Relaxed structures: I4/mmm SnF4(001) on Pm-3m SrZrO3(100)

1 cell of SnF4(001) on 1 of SrZrO3(100), with [010] along [010]; the film is strained by +1.8% and +1.8% in the plane and −0.2% along its normal. The learned potential PET-MAD placed the film on the substrate, for up to three pairs of terminations. DFT then relaxed up to 6 Å on each side of the interface, with the rest of the substrate held and the rest of the film rigid, and the same atoms of each slab alone.

The interface (20 F, 15 O, 5 Sn, 5 Sr and 5 Zr atoms), relaxed in r2SCAN+rVV10:
50
Lattice="4.1398 0 0 0 4.1398 0 0 0 53.76" pbc="T T F"
O 2.052 2.053 6.884
Sr 0.012 0.011 7.194
Zr 2.069 2.069 8.909
O 4.137 2.063 8.966
O 2.067 4.137 8.965
O 2.069 2.069 11.041
Sr 0 4.137 11.101
O 2.07 0 13.096
O 0 2.07 13.096
Zr 2.07 2.07 13.096
Sr 0 0 15.166
O 2.07 2.07 15.166
O 2.07 0 17.236
O 0 2.07 17.236
Zr 2.07 2.07 17.236
Sr 0 0 19.306
O 2.07 2.07 19.306
O 2.07 0.001 21.338
O 0 2.071 21.338
Zr 2.07 2.071 21.371
O 2.07 2.073 23.442
Sr 0 0.004 23.564
O 2.07 0.004 25.338
O 0 2.074 25.338
Zr 2.07 2.074 25.445
F 2.071 2.091 27.752
F 2.072 0.026 29.566
F 0.002 2.098 29.568
Sn 2.072 2.096 29.691
F 0.003 0.032 31.558
F 2.072 2.099 31.587
Sn 0.003 0.031 33.456
F 2.073 0.031 33.455
F 0.003 2.101 33.456
F 0.003 0.031 35.351
F 2.073 2.101 35.356
F 2.073 0.031 37.251
F 0.003 2.101 37.25
Sn 2.073 2.101 37.251
F 2.073 2.101 39.146
F 0.003 0.031 39.151
Sn 0.003 0.031 41.046
F 2.073 0.031 41.046
F 0.003 2.101 41.046
F 0 0.032 42.933
F 2.068 2.105 43.072
F 2.069 0.03 44.97
Sn 2.068 2.098 44.957
F 4.137 2.099 44.97
F 2.065 2.102 46.83

The strained slab of I4/mmm SnF4(001) alone (20 F and 5 Sn atoms), relaxed in r2SCAN+rVV10:
25
Lattice="4.1398 0 0 0 4.1398 0 0 0 33.6" pbc="T T F"
F 2.07 2.124 7.264
F 2.073 0.053 9.114
F 0.002 2.123 9.117
Sn 2.071 2.123 9.132
F 2.072 2.124 11.017
F 0.006 0.054 11.122
Sn 0.006 0.053 13.007
F 2.076 0.053 13.006
F 0.006 2.123 13.007
F 0.006 0.053 14.902
F 2.076 2.123 14.907
F 2.076 0.053 16.802
F 0.006 2.123 16.802
Sn 2.076 2.123 16.802
F 0.006 0.053 18.702
F 2.076 2.123 18.697
Sn 0.006 0.053 20.597
F 2.076 0.053 20.597
F 0.006 2.123 20.597
F 0.003 0.053 22.484
F 2.071 2.127 22.623
F 2.072 0.052 24.521
F 0.001 2.121 24.521
Sn 2.071 2.12 24.508
F 2.068 2.123 26.382

The interface (20 F, 15 O, 5 Sn, 5 Sr and 5 Zr atoms), relaxed in r2SCAN+rVV10:
50
Lattice="4.1398 0 0 0 4.1398 0 0 0 53.76" pbc="T T F"
Zr 2.068 2.065 6.937
O 2.075 4.136 6.949
O 0.002 2.064 6.95
Sr 4.132 4.134 8.77
O 2.075 2.068 8.89
O 0.004 2.07 10.977
Zr 2.071 2.069 10.982
O 2.084 4.139 10.979
Sr 0 0 13.028
O 2.07 2.07 13.028
O 2.07 0 15.098
O 0 2.07 15.098
Zr 2.07 2.07 15.098
Sr 0 0 17.168
O 2.07 2.07 17.168
O 2.07 0 19.237
O 0 2.07 19.237
Zr 2.07 2.07 19.237
O 2.074 2.144 21.298
Sr 4.138 4.031 21.284
O 0.004 2.066 23.35
O 2.076 4.125 23.311
Zr 2.073 2.01 23.408
Sr 0.003 3.881 25.235
O 2.077 2.307 25.418
F 0.069 0.211 27.694
F 2.147 0.208 29.507
F 0.074 2.277 29.51
Sn 0.077 0.209 29.608
F 0.078 0.205 31.498
F 2.15 2.269 31.493
F 2.153 0.197 33.391
F 0.083 2.267 33.39
Sn 2.152 2.267 33.391
F 0.083 0.198 35.291
F 2.153 2.267 35.286
Sn 0.083 0.197 37.186
F 2.153 0.198 37.185
F 0.083 2.267 37.186
F 0.083 0.198 39.081
F 2.152 2.268 39.086
F 2.153 0.197 40.981
F 0.083 2.267 40.981
Sn 2.152 2.267 40.981
F 2.149 2.268 42.868
F 0.077 0.201 43.007
Sn 0.078 0.195 44.892
F 2.147 0.196 44.904
F 0.078 2.266 44.905
F 0.074 0.198 46.765
